Relaxed structures from a DFT study of an adlayer of SiCl on Si-terminated Mo5Si3(110)

They can include metastable forms and reference structures, such as a clean host or a free molecule. Learned potentials proposed many of the starting structures, and made any amorphous part.

A slab (ClMo30Si25), relaxed in rev-vdW-DF2 with the first 21 atoms held:
56
Lattice="10.0396 0 0 -0.743 10.012 0 0 0 25" pbc="T T F"
Si 9.141 0.834 6
Si 7.344 2.503 6
Si 5.547 4.172 6
Si 3.75 5.84 6
Si 1.953 7.509 6
Si 0.156 9.178 6
Mo 6.842 0.161 7.01
Mo 1.4 1.508 7.01
Mo 3.248 3.498 7.01
Mo 7.846 4.845 7.01
Mo -0.346 6.835 7.01
Mo 4.251 8.183 7.01
Si 4.121 0.834 7.129
Si 0.527 4.172 7.129
Si 6.973 7.509 7.129
Mo 8.93 2.409 8.058
Mo 5.758 2.597 8.058
Mo 5.335 5.746 8.058
Mo 2.164 5.935 8.058
Mo 1.741 9.083 8.058
Mo 8.61 9.272 8.058
Si 0.769 0.842 9.379
Si 7.467 0.812 9.397
Mo 3.232 1.66 9.418
Mo 1.405 3.356 9.425
Si 3.866 4.177 9.379
Si 7.22 4.175 9.374
Mo -0.359 4.995 9.428
Mo 7.851 6.693 9.426
Si 0.276 7.509 9.374
Si 3.648 7.511 9.397
Mo 6.084 8.334 9.44
Mo 5 0.019 9.484
Mo 8.924 2.419 10.714
Mo 5.742 2.576 10.716
Mo 5.333 5.758 10.739
Mo 2.154 5.939 10.714
Mo 1.761 9.101 10.716
Mo 8.597 9.274 10.739
Mo 1.393 1.517 11.736
Mo 3.239 3.504 11.736
Mo 7.846 4.866 11.728
Mo -0.366 6.834 11.728
Si 4.066 0.886 11.844
Si 0.525 4.173 11.83
Si 6.975 7.507 11.79
Mo 6.883 0.245 11.882
Mo 4.171 8.136 11.882
Si 5.541 4.159 12.737
Si 0.168 9.184 12.737
Si 9.186 0.856 12.796
Si 7.355 2.569 12.768
Si 3.731 5.794 12.796
Si 1.888 7.493 12.768
Si 4.705 9.615 13.707
Cl 4.821 0.185 15.585

A slab (ClMo30Si25), relaxed in rev-vdW-DF2 with the first 21 atoms held:
56
Lattice="10.0396 0 0 -0.743 10.012 0 0 0 25" pbc="T T F"
Si 9.141 0.834 6
Si 7.344 2.503 6
Si 5.547 4.172 6
Si 3.75 5.84 6
Si 1.953 7.509 6
Si 0.156 9.178 6
Mo 6.842 0.161 7.01
Mo 1.4 1.508 7.01
Mo 3.248 3.498 7.01
Mo 7.846 4.845 7.01
Mo -0.346 6.835 7.01
Mo 4.251 8.183 7.01
Si 4.121 0.834 7.129
Si 0.527 4.172 7.129
Si 6.973 7.509 7.129
Mo 8.93 2.409 8.058
Mo 5.758 2.597 8.058
Mo 5.335 5.746 8.058
Mo 2.164 5.935 8.058
Mo 1.741 9.083 8.058
Mo 8.61 9.272 8.058
Mo 5.01 0.009 9.44
Si 0.778 0.835 9.374
Si 7.446 0.832 9.397
Mo 3.243 1.65 9.425
Mo 1.413 3.349 9.428
Si 3.874 4.168 9.374
Si 7.228 4.167 9.379
Mo -0.351 4.987 9.425
Mo 7.861 6.684 9.418
Si 0.285 7.502 9.379
Si 3.627 7.531 9.397
Mo 6.094 8.325 9.483
Mo 8.94 2.404 10.714
Mo 5.761 2.585 10.739
Mo 5.351 5.767 10.716
Mo 2.169 5.925 10.714
Mo 1.754 9.082 10.739
Mo 8.589 9.255 10.716
Mo 1.42 1.51 11.728
Mo 3.247 3.478 11.728
Mo 7.855 4.84 11.736
Mo -0.34 6.827 11.736
Si 4.118 0.837 11.79
Si 0.529 4.17 11.83
Si 7.027 7.458 11.844
Mo 6.923 0.208 11.881
Mo 4.21 8.099 11.881
Si 5.552 4.185 12.738
Si 0.143 9.171 12.738
Si 9.206 0.851 12.768
Si 7.362 2.55 12.796
Si 3.738 5.775 12.768
Si 1.907 7.487 12.796
Si 5.641 8.746 13.707
Cl 6.256 8.176 15.591

A slab (Cl2Mo30Si26), relaxed in rev-vdW-DF2 with the first 21 atoms held:
58
Lattice="10.0396 0 0 -0.743 10.012 0 0 0 25" pbc="T T F"
Si 9.141 0.834 6
Si 7.344 2.503 6
Si 5.547 4.172 6
Si 3.75 5.84 6
Si 1.953 7.509 6
Si 0.156 9.178 6
Mo 6.842 0.161 7.01
Mo 1.4 1.508 7.01
Mo 3.248 3.498 7.01
Mo 7.846 4.845 7.01
Mo -0.346 6.835 7.01
Mo 4.251 8.183 7.01
Si 4.121 0.834 7.129
Si 0.527 4.172 7.129
Si 6.973 7.509 7.129
Mo 8.93 2.409 8.058
Mo 5.758 2.597 8.058
Mo 5.335 5.746 8.058
Mo 2.164 5.935 8.058
Mo 1.741 9.083 8.058
Mo 8.61 9.272 8.058
Mo 5.014 0.005 9.439
Si 0.784 0.833 9.374
Si 7.444 0.831 9.393
Mo 3.244 1.649 9.421
Mo 1.421 3.342 9.418
Si 3.876 4.163 9.374
Si 7.224 4.187 9.396
Mo 7.871 6.675 9.425
Si 0.265 7.504 9.396
Si 3.628 7.533 9.393
Mo -0.351 4.987 9.476
Mo 6.094 8.325 9.479
Mo 8.935 2.41 10.705
Mo 5.777 2.589 10.731
Mo 5.342 5.741 10.726
Mo 2.163 5.93 10.705
Mo 1.751 9.066 10.731
Mo 8.615 9.266 10.726
Mo 1.429 1.499 11.728
Mo 3.259 3.47 11.729
Si 4.132 0.824 11.779
Si 0.587 4.116 11.825
Si 7.041 7.446 11.785
Mo 6.932 0.183 11.878
Mo 7.805 4.768 11.88
Mo -0.272 6.881 11.88
Mo 4.236 8.092 11.878
Si 9.207 0.872 12.752
Si 7.346 2.486 12.803
Si 5.506 4.16 12.782
Si 3.717 5.772 12.752
Si 1.969 7.508 12.803
Si 0.164 9.22 12.782
Si 9.291 5.356 13.687
Si 5.741 8.653 13.678
Cl 6.435 8.008 15.514
Cl -0.129 4.781 15.567

A slab (Cl2Mo30Si26), relaxed in rev-vdW-DF2 with the first 21 atoms held:
58
Lattice="10.0396 0 0 -0.743 10.012 0 0 0 25" pbc="T T F"
Si 9.141 0.834 6
Si 7.344 2.503 6
Si 5.547 4.172 6
Si 3.75 5.84 6
Si 1.953 7.509 6
Si 0.156 9.178 6
Mo 6.842 0.161 7.01
Mo 1.4 1.508 7.01
Mo 3.248 3.498 7.01
Mo 7.846 4.845 7.01
Mo -0.346 6.835 7.01
Mo 4.251 8.183 7.01
Si 4.121 0.834 7.129
Si 0.527 4.172 7.129
Si 6.973 7.509 7.129
Mo 8.93 2.409 8.058
Mo 5.758 2.597 8.058
Mo 5.335 5.746 8.058
Mo 2.164 5.935 8.058
Mo 1.741 9.083 8.058
Mo 8.61 9.272 8.058
Mo 4.998 0.02 9.421
Si 0.798 0.838 9.393
Si 7.459 0.836 9.374
Mo 3.229 1.663 9.439
Si 3.872 4.148 9.393
Si 7.235 4.176 9.396
Mo -0.372 5.006 9.424
Si 0.276 7.494 9.396
Si 3.624 7.518 9.374
Mo 6.079 8.339 9.418
Mo 1.405 3.356 9.479
Mo 7.85 6.694 9.476
Mo 8.924 2.415 10.726
Mo 5.749 2.615 10.731
Mo 5.336 5.751 10.705
Mo 2.158 5.939 10.726
Mo 1.723 9.092 10.73
Mo 8.604 9.271 10.705
Mo 6.814 0.169 11.729
Mo 4.241 8.211 11.729
Si 4.111 0.845 11.779
Si 0.459 4.235 11.785
Si 6.913 7.564 11.825
Mo 1.311 1.486 11.878
Mo 3.263 3.589 11.878
Mo 7.772 4.799 11.879
Mo -0.306 6.912 11.879
Si 9.075 0.797 12.752
Si 7.335 2.461 12.782
Si 5.53 4.173 12.803
Si 3.782 5.909 12.752
Si 1.994 7.521 12.782
Si 0.153 9.194 12.803
Si 1.758 3.029 13.678
Si 8.251 6.322 13.687
Cl 1.059 3.678 15.511
Cl 7.638 6.891 15.571

A slab (Cl2Mo30Si26), relaxed in rev-vdW-DF2 with the first 21 atoms held:
58
Lattice="10.0396 0 0 -0.743 10.012 0 0 0 25" pbc="T T F"
Si 9.141 0.834 6
Si 7.344 2.503 6
Si 5.547 4.172 6
Si 3.75 5.84 6
Si 1.953 7.509 6
Si 0.156 9.178 6
Mo 6.842 0.161 7.01
Mo 1.4 1.508 7.01
Mo 3.248 3.498 7.01
Mo 7.846 4.845 7.01
Mo -0.346 6.835 7.01
Mo 4.251 8.183 7.01
Si 4.121 0.834 7.129
Si 0.527 4.172 7.129
Si 6.973 7.509 7.129
Mo 8.93 2.409 8.058
Mo 5.758 2.597 8.058
Mo 5.335 5.746 8.058
Mo 2.164 5.935 8.058
Mo 1.741 9.083 8.058
Mo 8.61 9.272 8.058
Si 0.773 0.843 9.374
Si 7.464 0.819 9.396
Mo 3.228 1.664 9.418
Mo 1.404 3.357 9.421
Si 3.865 4.173 9.374
Si 7.243 4.176 9.393
Mo -0.366 5.001 9.439
Si 0.277 7.486 9.393
Si 3.641 7.514 9.396
Mo 6.074 8.343 9.425
Mo 4.999 0.019 9.476
Mo 7.851 6.694 9.479
Mo 8.911 2.417 10.73
Mo 5.753 2.596 10.705
Mo 5.33 5.752 10.726
Mo 2.154 5.952 10.73
Mo 1.742 9.088 10.705
Mo 8.603 9.277 10.726
Mo 1.39 1.536 11.729
Mo 3.219 3.506 11.729
Si 4.062 0.889 11.825
Si 0.516 4.182 11.78
Si 6.904 7.572 11.785
Mo 6.883 0.238 11.88
Mo 7.756 4.823 11.878
Mo -0.331 6.927 11.878
Mo 4.177 8.137 11.88
Si 9.182 0.847 12.782
Si 7.342 2.52 12.803
Si 5.481 4.134 12.752
Si 3.74 5.798 12.782
Si 1.936 7.51 12.803
Si 0.188 9.247 12.752
Si 8.205 6.364 13.679
Si 4.656 9.66 13.688
Cl 7.513 7.007 15.517
Cl 4.779 0.223 15.567

A slab (Cl3Mo30Si27), relaxed in rev-vdW-DF2 with the first 21 atoms held:
60
Lattice="10.0396 0 0 -0.743 10.012 0 0 0 25" pbc="T T F"
Si 9.141 0.834 6
Si 7.344 2.503 6
Si 5.547 4.172 6
Si 3.75 5.84 6
Si 1.953 7.509 6
Si 0.156 9.178 6
Mo 6.842 0.161 7.01
Mo 1.4 1.508 7.01
Mo 3.248 3.498 7.01
Mo 7.846 4.845 7.01
Mo -0.346 6.835 7.01
Mo 4.251 8.183 7.01
Si 4.121 0.834 7.129
Si 0.527 4.172 7.129
Si 6.973 7.509 7.129
Mo 8.93 2.409 8.058
Mo 5.758 2.597 8.058
Mo 5.335 5.746 8.058
Mo 2.164 5.935 8.058
Mo 1.741 9.083 8.058
Mo 8.61 9.272 8.058
Mo 5.001 0.007 9.434
Si 0.774 0.843 9.383
Si 7.46 0.833 9.399
Mo 3.238 1.653 9.415
Mo 1.41 3.359 9.431
Si 3.873 4.168 9.376
Si 7.22 4.162 9.386
Mo -0.358 4.989 9.431
Si 0.28 7.492 9.384
Si 3.629 7.513 9.387
Mo 6.071 8.337 9.424
Mo 7.855 6.687 9.464
Mo 8.92 2.421 10.748
Mo 5.747 2.569 10.75
Mo 5.331 5.759 10.732
Mo 2.158 5.951 10.731
Mo 1.755 9.07 10.721
Mo 8.592 9.251 10.708
Mo 1.413 1.509 11.741
Mo 3.226 3.472 11.723
Mo 6.84 0.215 11.818
Si 4.082 0.849 11.793
Si 0.532 4.173 11.819
Mo 7.861 4.84 11.753
Mo -0.309 6.834 11.828
Si 6.866 7.537 11.794
Mo 4.212 8.153 11.864
Si 5.538 4.171 12.746
Si 0.192 9.193 12.731
Si 9.193 0.814 12.779
Si 7.328 2.552 12.811
Si 3.74 5.777 12.779
Si 1.957 7.487 12.825
Si 8.236 7.235 13.786
Si 4.96 9.196 13.937
Si 7.254 9.347 14.349
Cl 4.587 0.306 15.309
Cl 7.792 5.988 15.412
Cl 8.355 0.232 16.205

A slab (Cl3Mo30Si27), relaxed in rev-vdW-DF2 with the first 21 atoms held:
60
Lattice="10.0396 0 0 -0.743 10.012 0 0 0 25" pbc="T T F"
Si 9.141 0.834 6
Si 7.344 2.503 6
Si 5.547 4.172 6
Si 3.75 5.84 6
Si 1.953 7.509 6
Si 0.156 9.178 6
Mo 6.842 0.161 7.01
Mo 1.4 1.508 7.01
Mo 3.248 3.498 7.01
Mo 7.846 4.845 7.01
Mo -0.346 6.835 7.01
Mo 4.251 8.183 7.01
Si 4.121 0.834 7.129
Si 0.527 4.172 7.129
Si 6.973 7.509 7.129
Mo 8.93 2.409 8.058
Mo 5.758 2.597 8.058
Mo 5.335 5.746 8.058
Mo 2.164 5.935 8.058
Mo 1.741 9.083 8.058
Mo 8.61 9.272 8.058
Mo 5.001 0.007 9.434
Si 0.774 0.843 9.383
Si 7.459 0.833 9.399
Mo 3.237 1.653 9.415
Mo 1.41 3.359 9.431
Si 3.873 4.168 9.376
Si 7.219 4.162 9.386
Mo -0.358 4.989 9.431
Si 0.28 7.491 9.385
Si 3.629 7.513 9.387
Mo 6.07 8.337 9.424
Mo 7.856 6.688 9.465
Mo 8.921 2.421 10.748
Mo 5.747 2.569 10.749
Mo 5.331 5.759 10.732
Mo 2.158 5.951 10.732
Mo 1.754 9.07 10.72
Mo 8.592 9.251 10.707
Mo 1.414 1.51 11.741
Mo 3.226 3.472 11.723
Mo 6.841 0.215 11.819
Si 4.083 0.848 11.793
Si 0.532 4.174 11.819
Mo 7.86 4.839 11.752
Mo -0.312 6.835 11.831
Si 6.865 7.538 11.796
Mo 4.212 8.154 11.865
Si 5.538 4.17 12.745
Si 0.191 9.194 12.729
Si 9.193 0.812 12.776
Si 7.328 2.551 12.811
Si 3.741 5.777 12.778
Si 1.956 7.486 12.825
Si 8.229 7.231 13.788
Si 4.959 9.197 13.938
Si 7.252 9.346 14.349
Cl 4.589 0.313 15.306
Cl 7.752 5.979 15.402
Cl 8.356 0.243 16.198

A slab (Cl3Mo30Si27), relaxed in rev-vdW-DF2 with the first 21 atoms held:
60
Lattice="10.0396 0 0 -0.743 10.012 0 0 0 25" pbc="T T F"
Si 9.141 0.834 6
Si 7.344 2.503 6
Si 5.547 4.172 6
Si 3.75 5.84 6
Si 1.953 7.509 6
Si 0.156 9.178 6
Mo 6.842 0.161 7.01
Mo 1.4 1.508 7.01
Mo 3.248 3.498 7.01
Mo 7.846 4.845 7.01
Mo -0.346 6.835 7.01
Mo 4.251 8.183 7.01
Si 4.121 0.834 7.129
Si 0.527 4.172 7.129
Si 6.973 7.509 7.129
Mo 8.93 2.409 8.058
Mo 5.758 2.597 8.058
Mo 5.335 5.746 8.058
Mo 2.164 5.935 8.058
Mo 1.741 9.083 8.058
Mo 8.61 9.272 8.058
Si 0.794 0.838 9.388
Si 7.464 0.815 9.388
Mo 3.221 1.671 9.426
Si 3.871 4.152 9.388
Si 7.238 4.176 9.389
Mo 9.666 5.008 9.427
Si 0.276 7.491 9.389
Si 3.645 7.514 9.388
Mo 6.072 8.345 9.428
Mo 5.001 0.018 9.473
Mo 1.407 3.355 9.476
Mo 7.852 6.692 9.475
Mo 8.912 2.408 10.718
Mo 5.759 2.615 10.719
Mo 5.317 5.745 10.718
Mo 2.163 5.952 10.718
Mo 1.724 9.081 10.719
Mo 8.609 9.29 10.718
Si 4.041 0.91 11.777
Si 0.446 4.247 11.78
Si 6.892 7.584 11.78
Mo 6.858 0.246 11.87
Mo 1.318 1.484 11.868
Mo 3.265 3.582 11.869
Mo 7.763 4.822 11.871
Mo -0.329 6.919 11.872
Mo 4.168 8.161 11.869
Si 9.126 0.818 12.792
Si 7.361 2.518 12.793
Si 5.532 4.155 12.793
Si 3.765 5.857 12.792
Si 1.939 7.491 12.794
Si 0.171 9.194 12.793
Si 1.716 3.066 13.651
Si 8.166 6.399 13.657
Si 4.574 9.735 13.656
Cl 4.647 0.35 15.506
Cl 1.034 3.705 15.493
Cl 7.506 7.022 15.511

A slab (Cl4Mo30Si28), relaxed in rev-vdW-DF2 with the first 21 atoms held:
62
Lattice="10.0396 0 0 -0.743 10.012 0 0 0 25" pbc="T T F"
Si 9.141 0.834 6
Si 7.344 2.503 6
Si 5.547 4.172 6
Si 3.75 5.84 6
Si 1.953 7.509 6
Si 0.156 9.178 6
Mo 6.842 0.161 7.01
Mo 1.4 1.508 7.01
Mo 3.248 3.498 7.01
Mo 7.846 4.845 7.01
Mo -0.346 6.835 7.01
Mo 4.251 8.183 7.01
Si 4.121 0.834 7.129
Si 0.527 4.172 7.129
Si 6.973 7.509 7.129
Mo 8.93 2.409 8.058
Mo 5.758 2.597 8.058
Mo 5.335 5.746 8.058
Mo 2.164 5.935 8.058
Mo 1.741 9.083 8.058
Mo 8.61 9.272 8.058
Mo 5.015 0.013 9.439
Si 0.777 0.837 9.378
Si 7.46 0.833 9.391
Mo 3.239 1.653 9.413
Mo 1.409 3.353 9.413
Si 3.868 4.166 9.385
Si 7.244 4.173 9.413
Mo -0.358 5.003 9.439
Mo 7.864 6.688 9.447
Si 0.279 7.501 9.391
Si 3.626 7.533 9.413
Mo 6.088 8.337 9.447
Mo 8.92 2.423 10.728
Mo 5.777 2.583 10.739
Mo 5.348 5.759 10.712
Mo 2.148 5.952 10.739
Mo 1.757 9.074 10.728
Mo 8.608 9.271 10.738
Mo 1.433 1.543 11.722
Mo 3.22 3.467 11.742
Si 4.117 0.845 11.78
Si 0.539 4.167 11.78
Si 6.981 7.517 11.791
Mo 6.884 0.16 11.876
Mo 7.808 4.839 11.902
Mo -0.35 6.877 11.876
Mo 4.248 8.144 11.903
Si 5.483 4.122 12.743
Si 3.705 5.773 12.741
Si 9.2 0.863 12.765
Si 7.385 2.483 12.796
Si 1.929 7.548 12.796
Si 0.18 9.238 12.766
Si 8.983 5.939 14.006
Si 5.261 9.396 14.008
Si 6.746 5.513 14.414
Si 4.999 7.134 14.413
Cl 4.782 0.488 15.306
Cl 0.134 4.8 15.303
Cl 6.532 4.268 16.077
Cl 3.774 6.827 16.075

A slab (Cl4Mo30Si28), relaxed in rev-vdW-DF2 with the first 21 atoms held:
62
Lattice="10.0396 0 0 -0.743 10.012 0 0 0 25" pbc="T T F"
Si 9.141 0.834 6
Si 7.344 2.503 6
Si 5.547 4.172 6
Si 3.75 5.84 6
Si 1.953 7.509 6
Si 0.156 9.178 6
Mo 6.842 0.161 7.01
Mo 1.4 1.508 7.01
Mo 3.248 3.498 7.01
Mo 7.846 4.845 7.01
Mo -0.346 6.835 7.01
Mo 4.251 8.183 7.01
Si 4.121 0.834 7.129
Si 0.527 4.172 7.129
Si 6.973 7.509 7.129
Mo 8.93 2.409 8.058
Mo 5.758 2.597 8.058
Mo 5.335 5.746 8.058
Mo 2.164 5.935 8.058
Mo 1.741 9.083 8.058
Mo 8.61 9.272 8.058
Mo 5.002 0.013 9.426
Si 0.789 0.84 9.397
Si 7.465 0.833 9.39
Mo 3.23 1.66 9.418
Si 3.872 4.149 9.396
Si 7.22 4.167 9.385
Mo -0.362 4.998 9.418
Si 0.271 7.504 9.386
Si 3.627 7.521 9.386
Mo 6.066 8.341 9.42
Mo 1.411 3.356 9.477
Mo 7.855 6.689 9.456
Mo 8.921 2.418 10.739
Mo 5.315 5.757 10.723
Mo 2.163 5.953 10.728
Mo 1.74 9.063 10.736
Mo 8.591 9.273 10.723
Mo 5.751 2.597 10.764
Si 4.075 0.862 11.739
Mo 6.817 0.224 11.78
Si 0.496 4.211 11.803
Mo 7.855 4.841 11.751
Mo -0.306 6.826 11.818
Si 6.868 7.546 11.781
Mo 1.331 1.446 11.874
Mo 3.28 3.553 11.875
Mo 4.216 8.184 11.868
Si 9.141 0.807 12.833
Si 7.346 2.548 12.803
Si 5.589 4.195 12.791
Si 3.762 5.846 12.787
Si 1.959 7.481 12.818
Si 0.175 9.14 12.782
Si 1.886 2.883 13.722
Si 8.239 7.233 13.777
Si 4.995 9.257 13.927
Si 7.29 9.345 14.408
Cl 4.617 0.408 15.274
Cl 7.872 5.994 15.429
Cl 1.249 3.451 15.588
Cl 8.402 0.105 16.315

A slab (Cl6Mo30Si30), relaxed in rev-vdW-DF2 with the first 21 atoms held:
66
Lattice="10.0396 0 0 -0.743 10.012 0 0 0 25" pbc="T T F"
Si 9.141 0.834 6
Si 7.344 2.503 6
Si 5.547 4.172 6
Si 3.75 5.84 6
Si 1.953 7.509 6
Si 0.156 9.178 6
Mo 6.842 0.161 7.01
Mo 1.4 1.508 7.01
Mo 3.248 3.498 7.01
Mo 7.846 4.845 7.01
Mo -0.346 6.835 7.01
Mo 4.251 8.183 7.01
Si 4.121 0.834 7.129
Si 0.527 4.172 7.129
Si 6.973 7.509 7.129
Mo 8.93 2.409 8.058
Mo 5.758 2.597 8.058
Mo 5.335 5.746 8.058
Mo 2.164 5.935 8.058
Mo 1.741 9.083 8.058
Mo 8.61 9.272 8.058
Mo 5.007 0.003 9.421
Si 0.778 0.829 9.372
Si 7.453 0.821 9.392
Mo 3.236 1.666 9.427
Mo 1.425 3.346 9.417
Si 3.863 4.188 9.394
Si 7.225 4.17 9.365
Mo -0.363 4.999 9.43
Mo 7.867 6.692 9.431
Si 0.289 7.494 9.424
Si 3.622 7.514 9.407
Mo 6.087 8.327 9.463
Mo 8.941 2.376 10.739
Mo 5.751 2.611 10.719
Mo 8.637 9.253 10.744
Mo 5.37 5.724 10.764
Mo 2.181 5.933 10.788
Mo 1.717 9.106 10.777
Si 4.151 0.823 11.735
Si 0.548 4.154 11.716
Mo 1.426 1.549 11.761
Mo 3.257 3.472 11.844
Mo 7.874 4.834 11.751
Si 7.007 7.496 11.799
Mo 6.921 0.23 11.86
Mo -0.364 6.813 11.897
Mo 4.246 8.162 11.858
Si 7.316 2.534 12.793
Si 5.582 4.138 12.798
Si 3.866 5.902 12.822
Si 1.993 7.615 12.835
Si 0.112 9.228 12.823
Si 9.129 0.889 12.944
Si 5.448 8.984 13.765
Si 2.2 2.438 14.027
Si 9.009 4.847 13.975
Si 0.9 6.254 14.427
Si -0.155 2.586 14.516
Si 2.742 4.726 14.498
Cl 3.326 1.214 15.305
Cl 7.774 5.32 15.617
Cl 5.812 8.612 15.742
Cl 0.65 7.284 16.209
Cl 3.776 4.736 16.297
Cl 9.608 2.101 16.525

A slab (Cl6Mo30Si30), relaxed in rev-vdW-DF2 with the first 21 atoms held:
66
Lattice="10.0396 0 0 -0.743 10.012 0 0 0 25" pbc="T T F"
Si 9.141 0.834 6
Si 7.344 2.503 6
Si 5.547 4.172 6
Si 3.75 5.84 6
Si 1.953 7.509 6
Si 0.156 9.178 6
Mo 6.842 0.161 7.01
Mo 1.4 1.508 7.01
Mo 3.248 3.498 7.01
Mo 7.846 4.845 7.01
Mo -0.346 6.835 7.01
Mo 4.251 8.183 7.01
Si 4.121 0.834 7.129
Si 0.527 4.172 7.129
Si 6.973 7.509 7.129
Mo 8.93 2.409 8.058
Mo 5.758 2.597 8.058
Mo 5.335 5.746 8.058
Mo 2.164 5.935 8.058
Mo 1.741 9.083 8.058
Mo 8.61 9.272 8.058
Mo 5.008 0.002 9.42
Si 0.777 0.829 9.372
Si 7.454 0.821 9.392
Mo 3.236 1.665 9.428
Mo 1.426 3.345 9.416
Si 3.863 4.187 9.394
Si 7.227 4.169 9.365
Mo -0.362 5 9.429
Mo 7.867 6.692 9.431
Si 0.288 7.494 9.424
Si 3.622 7.515 9.407
Mo 6.087 8.326 9.464
Mo 8.942 2.375 10.739
Mo 5.751 2.611 10.719
Mo 8.638 9.251 10.745
Mo 5.37 5.724 10.763
Mo 2.181 5.934 10.787
Mo 1.718 9.104 10.776
Si 4.153 0.82 11.734
Si 0.548 4.153 11.716
Mo 1.427 1.549 11.761
Mo 3.26 3.474 11.846
Mo 7.876 4.834 11.751
Si 7.008 7.495 11.802
Mo 6.923 0.23 11.858
Mo -0.363 6.811 11.898
Mo 4.247 8.162 11.859
Si 7.316 2.533 12.792
Si 5.584 4.138 12.798
Si 3.866 5.902 12.821
Si 1.993 7.615 12.837
Si 0.114 9.229 12.823
Si 9.129 0.888 12.942
Si 5.476 8.964 13.76
Si 2.212 2.431 14.025
Si 9.011 4.833 13.976
Si 0.897 6.25 14.426
Si -0.142 2.577 14.512
Si 2.74 4.723 14.495
Cl 3.344 1.211 15.301
Cl 7.78 5.291 15.625
Cl 5.878 8.569 15.723
Cl 0.644 7.277 16.21
Cl 3.776 4.732 16.292
Cl 9.622 2.084 16.519

A slab (Cl6Mo30Si30), relaxed in rev-vdW-DF2 with the first 21 atoms held:
66
Lattice="10.0396 0 0 -0.743 10.012 0 0 0 25" pbc="T T F"
Si 9.141 0.834 6
Si 7.344 2.503 6
Si 5.547 4.172 6
Si 3.75 5.84 6
Si 1.953 7.509 6
Si 0.156 9.178 6
Mo 6.842 0.161 7.01
Mo 1.4 1.508 7.01
Mo 3.248 3.498 7.01
Mo 7.846 4.845 7.01
Mo -0.346 6.835 7.01
Mo 4.251 8.183 7.01
Si 4.121 0.834 7.129
Si 0.527 4.172 7.129
Si 6.973 7.509 7.129
Mo 8.93 2.409 8.058
Mo 5.758 2.597 8.058
Mo 5.335 5.746 8.058
Mo 2.164 5.935 8.058
Mo 1.741 9.083 8.058
Mo 8.61 9.272 8.058
Mo 5.007 0.009 9.438
Si 0.791 0.846 9.388
Si 7.468 0.845 9.367
Mo 3.241 1.655 9.42
Mo 1.424 3.358 9.417
Si 3.896 4.172 9.394
Si 7.208 4.18 9.403
Mo -0.371 4.99 9.445
Mo 7.849 6.673 9.421
Si 0.262 7.493 9.361
Mo 6.085 8.343 9.443
Si 3.666 7.516 9.451
Mo 8.942 2.432 10.721
Mo 2.146 5.939 10.726
Mo 1.768 9.017 10.68
Mo 8.63 9.289 10.725
Mo 5.794 2.59 10.774
Mo 5.299 5.762 10.805
Mo 3.175 3.463 11.742
Si 6.967 7.498 11.727
Mo 6.906 0.147 11.769
Si 4.165 0.898 11.755
Mo 1.45 1.486 11.77
Si 0.544 4.133 11.789
Mo -0.426 6.802 11.766
Mo 7.826 4.835 11.876
Mo 4.226 8.336 12.057
Si 9.183 0.927 12.775
Si 7.387 2.475 12.819
Si 5.422 4.039 12.813
Si 3.626 5.769 12.818
Si 1.779 7.395 12.833
Si -0.008 9.121 12.927
Si 2.287 9.689 13.462
Si 8.83 5.939 14.026
Si 6.232 9.059 14.007
Si 4.935 7.01 14.39
Si 6.56 5.261 14.452
Si 8.478 8.235 14.577
Cl 0.065 4.903 15.312
Cl 3.143 0.382 15.407
Cl 6.566 0.209 15.708
Cl 3.922 7.146 16.193
Cl 6.632 4.267 16.27
Cl 9.006 8.543 16.56

A slab (Cl7Mo30Si31), relaxed in rev-vdW-DF2 with the first 21 atoms held:
68
Lattice="10.0396 0 0 -0.743 10.012 0 0 0 25" pbc="T T F"
Si 9.141 0.834 6
Si 7.344 2.503 6
Si 5.547 4.172 6
Si 3.75 5.84 6
Si 1.953 7.509 6
Si 0.156 9.178 6
Mo 6.842 0.161 7.01
Mo 1.4 1.508 7.01
Mo 3.248 3.498 7.01
Mo 7.846 4.845 7.01
Mo -0.346 6.835 7.01
Mo 4.251 8.183 7.01
Si 4.121 0.834 7.129
Si 0.527 4.172 7.129
Si 6.973 7.509 7.129
Mo 8.93 2.409 8.058
Mo 5.758 2.597 8.058
Mo 5.335 5.746 8.058
Mo 2.164 5.935 8.058
Mo 1.741 9.083 8.058
Mo 8.61 9.272 8.058
Si 0.252 7.499 9.346
Mo 5.006 0.001 9.44
Si 0.803 0.845 9.422
Si 7.47 0.846 9.368
Mo 3.235 1.659 9.441
Si 3.893 4.159 9.395
Si 7.205 4.179 9.404
Mo 9.666 4.99 9.423
Mo 7.843 6.668 9.419
Si 3.671 7.51 9.437
Mo 6.087 8.347 9.433
Mo 1.418 3.344 9.451
Mo 8.951 2.41 10.739
Mo 2.149 5.949 10.712
Mo 1.742 9.006 10.683
Mo 8.623 9.287 10.735
Mo 5.809 2.586 10.781
Mo 5.292 5.761 10.806
Si 4.16 0.896 11.738
Mo -0.428 6.778 11.726
Si 6.951 7.497 11.724
Mo 6.882 0.127 11.768
Mo 3.238 3.578 11.835
Si 0.524 4.159 11.762
Mo 7.844 4.814 11.873
Mo 1.459 1.351 11.996
Mo 4.209 8.338 12.01
Si 9.146 0.902 12.807
Si 7.389 2.459 12.83
Si 5.46 4.043 12.832
Si 1.738 7.369 12.838
Si 3.621 5.833 12.863
Si -0.095 9.035 12.966
Si 2.219 9.641 13.445
Si 2.243 2.745 13.824
Si 8.783 6.083 14.007
Si 6.11 9.088 14.041
Si 6.58 5.252 14.459
Si 4.949 6.983 14.455
Si 8.347 8.337 14.66
Cl 0.02 5.144 15.368
Cl 2.35 9.824 15.512
Cl 6.39 0.348 15.652
Cl 2.479 3.065 15.829
Cl 6.712 4.248 16.268
Cl 4.058 7.001 16.328
Cl 8.778 8.65 16.661
